Relaxed crystal structures

UTiO4 (P2/c), relaxed in r2SCAN:
{"group": "P2/c", "cell": {"a": 5.07, "b": 5.48, "c": 5.299, "beta": 98.52}, "sites": [["U", "2f", 0.5, 0.7294, 0.25], ["Ti", "2e", 0, 0.1723, 0.25], ["O", "4g", 0.2292, 0.0663, -0.0008], ["O", "4g", 0.254, 0.4044, 0.3929]]}

UPuO4 (P4/mmm), relaxed in r2SCAN:
{"group": "P4/mmm", "cell": {"a": 3.819, "c": 5.444}, "sites": [["U", "1a", 0, 0, 0], ["Pu", "1d", 0.5, 0.5, 0.5], ["O", "4i", 0, 0.5, 0.2411]]}

NpPuO4 (P4/mmm), relaxed in r2SCAN:
{"group": "P4/mmm", "cell": {"a": 3.832, "c": 5.412}, "sites": [["Np", "1a", 0, 0, 0], ["Pu", "1d", 0.5, 0.5, 0.5], ["O", "4i", 0, 0.5, 0.2503]]}
